Relaxed crystal structures

Ac3N2 (R-3m), relaxed in r2SCAN+D4:
{"group": "R-3m", "cell": {"a": 3.827, "c": 30.013}, "sites": [["Ac", "3a", 0, 0, 0], ["Ac", "6c", 0, 0, 0.2312], ["N", "6c", 0, 0, 0.3906]]}

Ac3N2 (Fddd), relaxed in r2SCAN+D4:
{"group": "Fddd", "origin": 2, "cell": {"a": 11.098, "b": 7.797, "c": 23.299}, "sites": [["N", "16g", 0.125, 0.125, 0.0445], ["N", "16g", 0.125, 0.125, 0.3708], ["Ac", "16f", 0.125, 0.3639, 0.125], ["Ac", "32h", 0.1133, 0.3819, 0.4544]]}
